Relaxed structures from a DFT study of aniline adsorbed on bare Si(100), with buckled dimers (p(2×2))

They can include metastable forms and reference structures, such as a clean host or a free molecule. Learned potentials proposed many of the starting structures, and made any amorphous part.

A slab (C6H23NSi56), relaxed in r2SCAN+rVV10 with the first 32 atoms held:
86
Lattice="10.8715 0 0 0 10.8715 0 0 0 30" pbc="T T F"
H 0.814 0.797 5.007
H 6.227 0.815 5
H 1.92 1.904 5.007
H 7.338 1.927 5
H 3.515 3.532 5.007
H 8.969 3.509 5
H 4.622 4.638 5.007
H 10.08 4.62 5
H 6.25 6.233 5.007
H 0.791 6.251 5
H 7.356 7.339 5.007
H 1.903 7.362 5
H 3.533 8.945 5
H 8.951 8.968 5.007
H 4.644 10.056 5
H 10.057 10.074 5.007
Si 0 0 5.929
Si 5.436 0 5.929
Si 2.718 2.718 5.929
Si 8.154 2.718 5.929
Si 0 5.436 5.929
Si 5.436 5.436 5.929
Si 2.718 8.154 5.929
Si 8.154 8.154 5.929
Si 4.077 1.359 7.287
Si 9.513 1.359 7.287
Si 1.359 4.077 7.287
Si 6.795 4.077 7.287
Si 4.077 6.795 7.287
Si 9.513 6.795 7.287
Si 1.359 9.513 7.287
Si 6.795 9.513 7.287
Si 8.144 0.01 8.642
Si 5.472 2.687 8.628
Si 10.833 2.759 8.65
Si 2.7 5.449 8.647
Si 8.187 5.413 8.648
Si 0.037 8.109 8.638
Si 5.4 8.187 8.638
Si 2.716 0.001 8.657
Si 1.335 1.399 9.945
Si 4.081 4.046 9.9
Si 6.781 6.79 9.893
Si 9.529 9.484 9.909
Si 6.826 1.373 10.063
Si 9.528 4.102 10.122
Si 1.352 6.77 10.096
Si 4.049 9.512 10.076
Si 5.446 5.404 11.189
Si 8.172 8.11 11.222
Si 2.695 2.762 11.28
Si 10.865 10.854 11.254
Si 5.415 0.041 11.411
Si 8.166 2.729 11.499
Si 2.693 8.141 11.483
Si 0.041 5.424 11.574
Si 4.124 6.66 12.649
Si 6.865 9.516 12.631
Si 4.082 1.49 12.717
Si 6.629 4.065 12.726
Si 9.682 1.402 12.782
Si 9.508 6.932 12.792
Si 1.216 9.499 12.781
Si 1.482 4.003 12.881
Si 2.046 0.689 13.489
Si 8.913 10.212 13.495
Si 7.556 5.989 13.731
Si 5.922 7.693 13.71
Si 3.414 4.857 14.037
Si 0.496 2.279 14.202
Si 5.055 3.052 14.178
Si 10.425 8.593 14.243
C 5.572 7.696 15.613
N 7.292 5.897 15.751
C 3.518 5.599 15.897
C 4.129 8.004 15.855
H 3.848 9.051 15.878
C 5.891 6.287 15.972
C 3.193 7.052 15.951
H 7.453 4.949 16.087
H 2.15 7.334 16.054
H 6.242 8.406 16.115
C 4.962 5.351 16.19
H 7.951 6.522 16.218
H 5.261 4.332 16.409
H 2.861 5.001 16.534

A slab (C6H23NSi56), relaxed in r2SCAN+rVV10 with the first 32 atoms held:
86
Lattice="10.8715 0 0 0 10.8715 0 0 0 30" pbc="T T F"
H 0.814 0.797 5.007
H 6.227 0.815 5
H 1.92 1.904 5.007
H 7.338 1.927 5
H 3.515 3.532 5.007
H 8.969 3.509 5
H 4.622 4.638 5.007
H 10.08 4.62 5
H 6.25 6.233 5.007
H 0.791 6.251 5
H 7.356 7.339 5.007
H 1.903 7.362 5
H 3.533 8.945 5
H 8.951 8.968 5.007
H 4.644 10.056 5
H 10.057 10.074 5.007
Si 0 0 5.929
Si 5.436 0 5.929
Si 2.718 2.718 5.929
Si 8.154 2.718 5.929
Si 0 5.436 5.929
Si 5.436 5.436 5.929
Si 2.718 8.154 5.929
Si 8.154 8.154 5.929
Si 4.077 1.359 7.287
Si 9.513 1.359 7.287
Si 1.359 4.077 7.287
Si 6.795 4.077 7.287
Si 4.077 6.795 7.287
Si 9.513 6.795 7.287
Si 1.359 9.513 7.287
Si 6.795 9.513 7.287
Si 8.143 0.011 8.644
Si 5.469 2.684 8.64
Si 10.836 2.758 8.642
Si 8.166 5.425 8.646
Si 2.703 5.453 8.647
Si 0.05 8.103 8.639
Si 5.394 8.19 8.643
Si 2.728 10.862 8.647
Si 1.351 1.388 9.916
Si 4.091 4.067 9.909
Si 6.767 6.801 9.913
Si 9.539 9.483 9.891
Si 6.804 1.349 10.082
Si 9.509 4.103 10.089
Si 1.377 6.779 10.113
Si 4.049 9.518 10.09
Si 2.695 2.758 11.245
Si 5.404 5.456 11.247
Si 8.154 8.153 11.221
Si 0.005 10.86 11.219
Si 8.157 2.724 11.47
Si 0.002 5.431 11.524
Si 2.723 8.153 11.528
Si 5.433 10.864 11.473
Si 9.636 1.347 12.717
Si 4.025 1.444 12.718
Si 6.71 4.12 12.738
Si 6.79 9.377 12.737
Si 1.401 3.975 12.796
Si 4.199 6.765 12.789
Si 9.51 6.949 12.766
Si 1.2 9.51 12.774
Si 1.969 0.708 13.52
Si 7.436 6.197 13.499
Si 8.839 10.173 13.479
Si 4.875 3.252 13.948
Si 3.22 4.961 13.958
Si 0.394 2.284 14.141
Si 5.855 7.761 14.201
Si 10.413 8.603 14.223
C 4.983 3.028 15.886
C 3.146 5.116 15.917
H 5.678 2.231 16.151
H 2.459 5.906 16.224
C 3.584 2.739 16.329
C 5.438 4.378 16.341
C 2.7 3.767 16.398
C 4.553 5.382 16.356
H 0.78 4.382 16.599
H 6.475 4.527 16.617
H 4.828 6.388 16.646
H 3.32 1.74 16.653
H 1.019 2.761 16.926
N 1.433 3.682 16.919
